Relaxed structures: In0.25Ga0.75As/In0.625Al0.3125Ga0.0625As on In0.25Al0.75As(110)

Each layer is strained to the substrate's lattice, and an alloy is one quasirandom cell.

Bulk In0.25Ga0.75As, strained in its (110) plane (16 As, 12 Ga and 4 In atoms), relaxed in r2SCAN+rVV10:
32
Lattice="8.1614 0 0 0 11.542 0 0 0 8.1433" pbc="T T T"
As 2.041 4.411 0.928
As 6.121 4.387 0.914
As 2.133 10.077 0.915
Ga 4.096 5.792 0.964
Ga 8.146 5.796 0.968
As 6.033 9.988 1.011
Ga 4.103 11.505 0.963
In 8.141 11.517 0.966
As 4.082 1.265 3.047
In 2.063 2.904 3.067
In 6.099 2.904 3.068
As 4.167 7.108 3.062
As 8.072 7.134 3.053
In 2.053 8.632 3.075
Ga 6.102 8.615 3.074
As 0 1.352 3.153
Ga 4.095 5.797 5.135
Ga 8.145 5.802 5.138
As 6.121 10.072 5.109
Ga 4.097 11.514 5.138
As 2.051 4.437 5.175
As 6.109 4.413 5.19
As 2.037 10.16 5.198
Ga 8.143 11.522 5.152
As 8.152 1.557 7.038
As 4.097 1.47 7.123
Ga 2.059 2.925 7.106
Ga 6.107 2.917 7.107
As 4.079 7.24 7.109
As 0.001 7.265 7.125
Ga 2.056 8.642 7.108
Ga 6.105 8.634 7.113

Bulk In0.625Al0.3125Ga0.0625As, strained in its (110) plane (5 Al, 16 As, 1 Ga and 10 In atoms), relaxed in r2SCAN+rVV10:
32
Lattice="8.1614 0 0 0 11.542 0 0 0 8.5339" pbc="T T T"
As 6.109 4.213 0.956
In 4.118 5.848 1.031
In 8.118 5.853 1.032
As 2.135 10.105 0.955
Al 4.117 11.503 1.034
In 8.124 11.512 1.028
As 2.047 4.333 1.069
As 6.023 9.992 1.066
As 4.089 1.18 3.2
As 0.005 1.368 3.2
In 2.097 2.853 3.2
In 6.076 2.858 3.201
As 4.188 7.259 3.2
As 8.056 7.31 3.2
In 2.067 8.743 3.201
Al 6.093 8.723 3.199
As 2.047 4.332 5.333
As 6.023 9.993 5.332
As 6.109 4.213 5.446
In 4.118 5.847 5.369
In 8.118 5.853 5.369
As 2.135 10.105 5.446
Al 4.116 11.503 5.367
In 8.124 11.513 5.373
As 4.196 1.299 7.467
As 8.063 1.489 7.467
Al 6.08 2.848 7.468
In 2.095 2.856 7.468
As 4.072 7.369 7.467
As 8.158 7.42 7.467
Al 2.063 8.739 7.467
Ga 6.088 8.726 7.465

A superlattice of the two layers (10 Al, 64 As, 26 Ga and 28 In atoms), relaxed in r2SCAN:
128
Lattice="8.1614 0 0 0 11.542 0 0 0 33.3544" pbc="T T T"
As 6.109 4.405 0.853
As 2.135 10.095 0.878
Ga 4.122 11.489 0.949
As 2.044 4.516 0.989
Ga 4.114 5.838 1.017
Ga 8.12 5.84 0.981
As 6.035 9.978 1.011
In 8.131 11.505 0.997
As 4.085 1.293 3.013
In 6.102 2.936 3.029
In 2.066 2.935 3.071
As 4.174 7.15 3.096
As 8.065 7.16 3.068
Ga 6.107 8.641 3.091
In 2.049 8.658 3.051
As 0.003 1.383 3.154
Ga 4.098 0.006 5.117
Ga 4.096 5.82 5.147
Ga 8.146 5.822 5.143
As 6.124 10.112 5.109
Ga 8.148 0.013 5.153
As 6.109 4.43 5.174
As 2.054 4.457 5.188
As 2.04 10.186 5.179
As 8.154 1.582 7.042
As 4.096 1.493 7.116
Ga 2.06 2.948 7.118
Ga 6.106 2.94 7.102
As 0.002 7.296 7.118
As 4.083 7.272 7.106
Ga 2.06 8.673 7.1
Ga 6.107 8.667 7.111
In 8.142 0.004 9.114
As 2.042 4.442 9.076
As 6.12 4.416 9.054
Ga 4.096 5.822 9.094
Ga 8.146 5.825 9.097
As 2.133 10.102 9.06
Ga 4.102 11.537 9.108
As 6.033 10.017 9.157
As 4.083 1.308 11.193
In 2.066 2.948 11.224
In 6.097 2.952 11.229
As 4.167 7.124 11.187
As 8.07 7.15 11.183
In 2.053 8.65 11.222
Ga 6.101 8.634 11.215
As -0.001 1.401 11.289
As 6.121 10.116 13.23
Ga 4.097 0 13.275
Ga 8.14 0.007 13.266
Ga 4.093 5.823 13.259
Ga 8.143 5.827 13.27
As 2.035 10.204 13.326
As 6.106 4.433 13.385
As 2.051 4.456 13.356
As 8.15 1.528 15.177
Ga 2.059 2.879 15.248
As 4.079 7.346 15.156
As 0.001 7.352 15.195
Ga 6.11 8.711 15.248
As 4.094 1.439 15.299
Ga 6.104 2.877 15.276
Ga 2.051 8.717 15.253
As 2.045 4.227 17.276
As 6.114 4.205 17.313
In 4.091 5.806 17.263
In 8.147 5.806 17.315
As 2.132 10.089 17.269
Al 4.099 11.517 17.335
In 8.136 11.529 17.284
As 6.023 10.008 17.351
As 4.183 7.221 19.447
As 4.085 1.149 19.518
As 0.004 1.337 19.489
In 2.097 2.823 19.468
In 6.074 2.826 19.529
As 8.062 7.286 19.473
In 2.071 8.721 19.504
Al 6.089 8.698 19.468
As 2.045 4.312 21.595
In 4.115 5.832 21.64
As 6.019 9.949 21.616
In 8.116 5.833 21.65
Al 4.115 11.464 21.671
In 8.12 11.474 21.658
As 6.104 4.198 21.753
As 2.134 10.07 21.751
As 8.063 1.46 23.75
In 2.096 2.832 23.733
As 4.198 1.273 23.759
Al 6.082 2.822 23.762
As 4.071 7.332 23.758
As 8.157 7.383 23.763
Al 2.062 8.702 23.765
Ga 6.087 8.692 23.756
As 6.106 4.186 25.78
As 2.134 10.075 25.775
In 8.123 11.482 25.846
As 2.046 4.299 25.878
In 4.115 5.822 25.87
In 8.118 5.823 25.87
As 6.022 9.962 25.888
Al 4.115 11.469 25.852
As 4.091 1.135 28.019
As 0.006 1.318 28.032
In 2.098 2.809 28.003
In 6.079 2.813 28.005
As 4.189 7.242 28.042
As 8.057 7.29 28.038
In 2.066 8.723 28.022
Al 6.095 8.704 28.028
As 2.047 4.315 30.112
As 6.106 4.199 30.218
In 4.114 5.829 30.218
In 8.119 5.831 30.209
As 6.025 9.949 30.178
Al 4.117 11.471 30.192
In 8.124 11.487 30.226
As 2.136 10.059 30.282
As 4.201 1.336 32.25
As 8.065 1.524 32.292
In 2.099 2.901 32.283
Al 6.085 2.895 32.264
Ga 6.085 8.648 32.298
Al 2.068 8.66 32.283
As 4.074 7.268 32.388
As 8.159 7.325 32.372
